Relaxed structures: I-42d CuInSe2(101) on P63/mmc WSe2(0001)

2 cells of CuInSe2(101) on 8 of WSe2(0001), with [010] along [1-100]; the film is strained by +1.7% and −1.2% in the plane and +0.0% along its normal. The learned potential PET-MAD placed the film on the substrate, for up to three pairs of terminations. DFT then relaxed up to 6 Å on each side of the interface, with the rest of the substrate held and the rest of the film rigid, and the same atoms of each slab alone.

The interface (20 Cu, 20 In, 104 Se and 32 W atoms), relaxed in r2SCAN+rVV10:
176
Lattice="0 5.7146 0 -13.1973 0 0 0 0 64" pbc="T T F"
Se -11.541 0.946 6.614
Se -8.242 0.946 6.614
Se -4.942 0.946 6.614
Se -1.643 0.946 6.614
Se -13.191 3.803 6.614
Se -9.892 3.803 6.614
Se -6.592 3.803 6.614
Se -3.293 3.803 6.614
W -13.194 1.898 8.277
W -9.894 1.898 8.277
W -6.595 1.898 8.277
W -3.296 1.898 8.277
W -11.544 4.755 8.277
W -8.245 4.755 8.277
W -4.945 4.755 8.277
W -1.646 4.755 8.277
Se -11.544 0.945 9.938
Se -8.245 0.945 9.938
Se -4.945 0.945 9.938
Se -1.646 0.945 9.938
Se -13.193 3.803 9.938
Se -9.894 3.803 9.938
Se -6.595 3.803 9.938
Se -3.296 3.803 9.938
Se -9.898 1.905 13.254
Se -6.599 1.905 13.254
Se -3.299 1.905 13.254
Se 0 1.905 13.254
Se -11.548 4.762 13.254
Se -8.248 4.762 13.254
Se -4.949 4.762 13.254
Se -1.65 4.762 13.254
W -11.548 0.952 14.92
W -8.248 0.952 14.92
W -4.949 0.952 14.92
W -1.65 0.952 14.92
W -9.898 3.81 14.92
W -6.599 3.81 14.92
W -3.299 3.81 14.92
W 0 3.81 14.92
Se -9.898 1.905 16.586
Se -6.599 1.905 16.586
Se -3.299 1.905 16.586
Se 0 1.905 16.586
Se -11.548 4.762 16.586
Se -8.248 4.762 16.586
Se -4.949 4.762 16.586
Se -1.65 4.762 16.586
Se -11.548 0.952 19.796
Se -8.248 0.952 19.796
Se -4.949 0.952 19.796
Se -1.65 0.952 19.796
Se -9.898 3.81 19.796
Se -6.599 3.81 19.796
Se -3.299 3.81 19.796
Se 0 3.81 19.796
W -9.898 1.905 21.462
W -6.599 1.905 21.462
W -3.299 1.905 21.462
W 0 1.905 21.462
W -11.548 4.762 21.462
W -8.248 4.762 21.462
W -4.949 4.762 21.462
W -1.65 4.762 21.462
Se -11.548 0.952 23.128
Se -8.248 0.952 23.128
Se -4.949 0.952 23.128
Se -1.65 0.952 23.128
Se -9.898 3.81 23.128
Se -6.599 3.81 23.128
Se -3.299 3.81 23.128
Se 0 3.81 23.128
Se -9.896 1.883 26.407
Se -6.6 1.885 26.405
Se -3.304 1.887 26.401
Se -0.003 1.886 26.4
Se -11.546 4.734 26.408
Se -8.256 4.734 26.422
Se -4.963 4.744 26.401
Se -1.648 4.748 26.397
W -11.554 0.929 28.065
W -8.241 0.929 28.072
W -4.954 0.933 28.072
W -1.649 0.934 28.068
W -9.906 3.782 28.09
W -6.602 3.781 28.079
W -3.302 3.803 28.057
W -0.006 3.787 28.069
Se -9.896 1.855 29.718
Se -3.297 1.91 29.715
Se -0.004 1.884 29.745
Se -11.565 4.747 29.739
Se -4.955 4.735 29.728
Se -1.652 4.744 29.737
Se -6.594 1.88 29.753
Se -8.252 4.744 29.765
Cu -8.582 4.74 32.278
Se -3.648 0.284 32.593
Se -10.33 3.26 32.596
Cu -2.103 1.841 33.054
Se -7.434 0.456 33.751
Cu -5.261 1.47 33.775
Se -0.774 3.445 33.92
Cu -11.79 4.463 33.884
In -9.467 1.959 34.596
In -2.932 4.771 34.708
Se -4.885 3.141 35.37
Se -11.404 0.378 35.451
In -6.865 4.767 35.932
In -0.265 1.885 35.98
Se -2.29 0.463 36.815
Se -8.855 3.299 36.766
Cu -4.191 1.866 37.29
Cu -10.753 4.68 37.299
Se -6.152 0.624 37.918
Se -12.751 3.481 37.918
Cu -8.13 1.865 38.565
Cu -1.532 4.722 38.565
Se -10.03 0.45 39.056
Se -3.431 3.307 39.056
In -12.083 1.865 39.862
In -5.484 4.722 39.862
Se -0.862 0.271 40.509
Se -7.461 3.128 40.509
In -2.837 1.864 41.155
In -9.435 4.721 41.155
Se -4.894 0.451 41.959
Se -11.492 3.308 41.959
Cu -6.797 1.862 42.454
Cu -0.199 4.719 42.454
Se -8.777 0.624 43.099
Se -2.178 3.481 43.099
Cu -10.755 1.865 43.746
Cu -4.156 4.722 43.746
Se -12.654 0.45 44.237
Se -6.056 3.307 44.237
In -1.51 1.865 45.043
In -8.109 4.722 45.043
Se -3.486 0.271 45.69
Se -10.085 3.128 45.69
In -5.461 1.864 46.336
In -12.06 4.721 46.336
Se -7.518 0.451 47.139
Se -0.919 3.308 47.139
Cu -9.422 1.862 47.635
Cu -2.823 4.719 47.635
Se -11.401 0.624 48.28
Se -4.803 3.481 48.28
Cu -0.182 1.865 48.927
Cu -6.78 4.722 48.927
Se -2.082 0.45 49.417
Se -8.68 3.307 49.417
In -4.135 1.865 50.224
In -10.733 4.722 50.224
Se -6.111 0.271 50.87
Se -12.71 3.128 50.87
In -8.086 1.864 51.516
In -1.487 4.721 51.516
Se -10.127 0.452 52.312
Se -3.528 3.309 52.312
Cu -12.052 1.839 52.827
Cu -5.453 4.697 52.827
Se -0.825 0.597 53.466
Se -7.424 3.454 53.466
Cu -2.711 2.003 54.185
Cu -9.309 4.86 54.185
Se -4.669 0.558 54.492
Se -11.268 3.415 54.492
In -6.805 1.832 55.457
In -0.206 4.689 55.457
In -10.831 1.418 56.026
In -4.232 4.275 56.026
Se -8.629 0.173 56.24
Se -2.031 3.03 56.24
Se -12.701 0.482 57.398
Se -6.103 3.34 57.398

The strained slab of I-42d CuInSe2(101) alone (20 Cu, 20 In and 40 Se atoms), relaxed in r2SCAN+rVV10:
80
Lattice="0 5.7146 0 -13.1973 0 0 0 0 38.4" pbc="T T F"
Se -3.647 0.274 6.701
Se -10.245 3.132 6.701
Cu -2.226 1.863 7.427
Cu -8.825 4.721 7.427
Cu -4.947 1.572 8.08
Cu -11.546 4.429 8.08
Se -7.354 0.562 8.21
Se -0.755 3.419 8.211
In -9.506 1.974 8.882
In -2.907 4.831 8.882
Se -11.431 0.348 9.708
Se -4.832 3.206 9.709
In -0.29 1.885 10.287
In -6.888 4.743 10.287
Se -2.3 0.429 11.084
Se -8.898 3.286 11.084
Cu -4.175 1.848 11.594
Cu -10.773 4.705 11.594
Se -6.155 0.62 12.225
Se -12.753 3.477 12.225
Cu -8.132 1.861 12.873
Cu -1.534 4.718 12.873
Se -10.032 0.445 13.363
Se -3.433 3.303 13.363
In -12.085 1.86 14.169
In -5.486 4.718 14.169
Se -0.864 0.267 14.816
Se -7.463 3.124 14.816
In -2.839 1.86 15.462
In -9.438 4.717 15.462
Se -4.896 0.446 16.266
Se -11.494 3.304 16.266
Cu -6.8 1.858 16.762
Cu -0.201 4.715 16.762
Se -8.779 0.62 17.406
Se -2.18 3.477 17.406
Cu -10.757 1.861 18.054
Cu -4.158 4.718 18.054
Se -12.656 0.445 18.544
Se -6.058 3.303 18.544
In -1.512 1.86 19.35
In -8.111 4.718 19.35
Se -3.489 0.267 19.997
Se -10.087 3.124 19.997
In -5.463 1.86 20.643
In -12.062 4.717 20.643
Se -7.52 0.446 21.447
Se -0.922 3.304 21.447
Cu -9.424 1.858 21.942
Cu -2.825 4.715 21.942
Se -11.404 0.62 22.587
Se -4.805 3.477 22.587
Cu -0.184 1.861 23.235
Cu -6.783 4.718 23.235
Se -2.084 0.445 23.725
Se -8.682 3.303 23.725
In -4.137 1.86 24.531
In -10.736 4.718 24.531
Se -6.113 0.267 25.178
Se -12.712 3.124 25.178
In -8.088 1.86 25.824
In -1.489 4.717 25.824
Se -10.129 0.448 26.62
Se -3.53 3.305 26.62
Cu -12.054 1.835 27.135
Cu -5.455 4.692 27.135
Se -0.827 0.592 27.773
Se -7.426 3.45 27.773
Cu -2.713 1.998 28.493
Cu -9.311 4.856 28.493
Se -4.671 0.554 28.8
Se -11.27 3.411 28.8
In -6.807 1.828 29.764
In -0.208 4.685 29.764
In -10.833 1.414 30.334
In -4.234 4.271 30.334
Se -8.632 0.168 30.548
Se -2.033 3.026 30.548
Se -12.704 0.478 31.706
Se -6.105 3.336 31.706

The strained slab of I-42d CuInSe2(101) alone (20 Cu, 20 In and 40 Se atoms), relaxed in r2SCAN+rVV10:
80
Lattice="0 5.7146 0 -13.1973 0 0 0 0 38.4" pbc="T T F"
Se -12.611 0.389 6.694
Se -6.013 3.246 6.695
Se -3.483 0.703 7.851
Se -10.081 3.56 7.851
In -7.884 2.312 8.069
In -1.284 5.17 8.069
In -11.908 1.901 8.632
In -5.309 4.759 8.632
Se -7.442 0.317 9.604
Se -0.843 3.174 9.604
Cu -2.808 1.73 9.908
Cu -9.406 4.587 9.908
Se -11.286 0.281 10.626
Se -4.687 3.139 10.626
Cu -6.662 1.9 11.266
Cu -0.063 4.758 11.266
Se -1.987 0.426 11.782
Se -8.586 3.283 11.782
In -10.628 1.873 12.576
In -4.029 4.73 12.576
Se -6.005 0.609 13.223
Se -12.604 3.466 13.223
In -1.382 1.874 13.869
In -7.98 4.731 13.869
Se -10.037 0.43 14.673
Se -3.438 3.287 14.673
Cu -5.342 1.875 15.169
Cu -11.941 4.733 15.169
Se -0.723 0.256 15.813
Se -7.322 3.114 15.813
Cu -9.3 1.873 16.461
Cu -2.701 4.73 16.461
Se -4.601 0.431 16.951
Se -11.199 3.288 16.951
In -0.055 1.873 17.757
In -6.654 4.73 17.757
Se -8.63 0.609 18.404
Se -2.031 3.466 18.404
In -4.006 1.874 19.05
In -10.605 4.731 19.05
Se -12.662 0.43 19.854
Se -6.063 3.287 19.854
Cu -7.967 1.875 20.349
Cu -1.368 4.733 20.349
Se -3.348 0.256 20.994
Se -9.946 3.114 20.994
Cu -11.924 1.873 21.642
Cu -5.325 4.73 21.642
Se -7.225 0.431 22.132
Se -0.626 3.288 22.132
In -2.68 1.873 22.938
In -9.278 4.73 22.938
Se -11.255 0.609 23.585
Se -4.656 3.466 23.585
In -6.631 1.874 24.231
In -0.032 4.731 24.231
Se -2.089 0.43 25.035
Se -8.688 3.287 25.035
Cu -10.591 1.875 25.53
Cu -3.993 4.733 25.53
Se -5.972 0.256 26.175
Se -12.571 3.114 26.175
Cu -1.351 1.873 26.823
Cu -7.95 4.73 26.823
Se -9.821 0.446 27.318
Se -3.222 3.303 27.318
In -5.225 1.844 28.112
In -11.824 4.701 28.112
Se -0.669 0.526 28.692
Se -7.268 3.383 28.692
In -9.2 1.768 29.516
In -2.601 4.625 29.516
Se -4.768 0.305 30.172
Se -11.366 3.163 30.172
Cu -0.594 2.157 30.341
Cu -7.192 5.014 30.341
Cu -3.306 1.878 30.94
Cu -9.905 4.736 30.94
Se -8.499 0.611 31.706
Se -1.9 3.469 31.706
